Cs2Au2HfSe3S (P1)

This crystal was built from Cs2Ag2HfSe4 (C222; itself a constructed crystal) by replacing 25% of the Se by S in an ordered pattern, then replacing Ag by Au.

How was it computed?
r2SCAN: meta-GGA DFT (our DFT code), gave the structure
HSE06: hybrid DFT (our DFT code), at the r2SCAN geometry
PBEsol: plane-wave DFT (our DFT code), relaxed for itself

Computing times, on virtual CPUs of a shared AMD EPYC server
Method | k-points | One run
r2SCAN (our DFT code) | 5×5×4 | 3.4 min on 1 CPU
PBEsol (our DFT code) | 5×5×4 | 2.2 min on 1 CPU
mBJ (VASP) | 5×5×4 | not given
OFR2 (VASP) | 5×5×4 | not given
HSE06 (our DFT code) | 3×3×3 | 88 s on 2 CPUs
ωB97X (VASP) | 3×3×3 | not given
One run is the wall time to compute the 9-atom cell from scratch, at fixed geometry with those k-points, plus any analysis of its bands, orbitals and charges, which differs between methods.

The formation energy's elemental references include the S8 molecule.

Where are the atoms?
The crystal is triclinic (P1). Its primitive cell in extended XYZ format, in Å:
9
Lattice="3.0875 -7.1975 0.0027 3.0946 7.2006 -0.0345 -0.0317 -0.0164 6.1707" pbc="T T T"
S 4.418 -1.437 4.781
Se 1.598 1.479 4.709
Se 4.565 1.479 1.423
Se 1.63 -1.506 1.436
Au 3.058 7.097 6.026
Au 3.164 -0.031 3.072
Cs 1.56 3.641 1.648
Cs 1.515 -3.587 4.535
Hf 3.081 0.002 -0.008

What does the calculation predict?
Property | r2SCAN | HSE06 | PBEsol
Band gap (eV) | 1.40 | 1.88 | 1.11
Formation energy (eV/atom) | −1.098 | n/a | −0.950
Volume per atom (Å³) | 30.51 | n/a | 29.05
Bulk modulus (GPa) | n/a | n/a | 29
Harmonic-mean electron mass (m_e) | 0.288 | n/a | 0.243
Mean electronic permittivity | 5.51 | n/a | n/a

In r2SCAN the gap is indirect; the valence edge is mainly Se p and Au d. ωB97X typically makes a semiconductor's gap 4.2 eV too wide. The hybrid ωB97X in the program VASP disagrees on the band gap, giving 6.18 eV.

What is known of its stability?
At 0 K, r2SCAN finds a vibration that is very soft or unstable, though PBEsol finds no imaginary vibration at the zone centre.